Relaxed surfaces of Ti3S4 (P63/m)

Miller indices refer to the conventional cell with roughly a = 9.5 Å, c = 3.4 Å. A slab's termination, or an adsorbate's site, needn't be the most stable one. Unless it was free, the lattice is the bulk crystal's, which may come from another functional.

A (11-20) slab with H added as an adsorbate (HS32Ti24), relaxed in RPBE with the first 30 atoms held:
57
Lattice="6.8673 0 0 0 16.6182 0 0 0 24.2945" pbc="T T F"
S 0.858 10.921 5.988
S 4.292 10.921 5.988
S 0.858 7.682 6.937
S 4.292 7.682 6.937
Ti 2.575 9.417 7.018
Ti 6.009 9.417 7.018
S 0.858 3.342 7.342
S 4.292 3.342 7.342
Ti 2.575 12.286 7.294
Ti 6.009 12.286 7.294
S 0.858 13.906 7.957
S 4.292 13.906 7.957
Ti 0.858 5.53 8.115
Ti 4.292 5.53 8.115
S 2.575 10.649 9.04
S 6.009 10.649 9.04
Ti 2.575 3.08 9.095
Ti 6.009 3.08 9.095
S 2.575 0.46 9.308
S 6.009 0.46 9.308
S 2.575 5.493 9.724
S 6.009 5.493 9.724
Ti 0.858 12.273 9.783
Ti 4.292 12.273 9.783
Ti 0.858 15.518 10.108
Ti 4.292 15.518 10.108
S 2.575 13.793 10.846
S 6.009 13.793 10.846
S 0.858 2.825 10.949
S 4.292 2.825 10.949
Ti 2.58 1.105 11.683
Ti 6.004 1.105 11.683
Ti 2.577 4.332 12.017
Ti 6.008 4.331 12.017
S 0.859 11.191 12.046
S 4.293 11.15 12.213
S 0.858 16.18 12.485
S 4.292 16.169 12.483
Ti 0.858 13.622 12.679
Ti 4.292 13.56 12.73
S 0.859 5.939 12.77
S 4.292 5.939 12.767
S 2.577 2.682 13.831
S 6.008 2.682 13.831
Ti 2.417 11.16 13.789
Ti 6.169 11.162 13.789
S 2.56 13.398 14.445
S 6.023 13.399 14.445
Ti 0.859 4.291 14.51
Ti 4.292 4.292 14.511
S 2.583 8.842 14.722
S 6.002 8.842 14.72
Ti 0.859 7.15 14.802
Ti 4.293 7.145 14.797
H 0.859 11.029 14.765
S 2.573 5.632 15.831
S 6.012 5.633 15.831
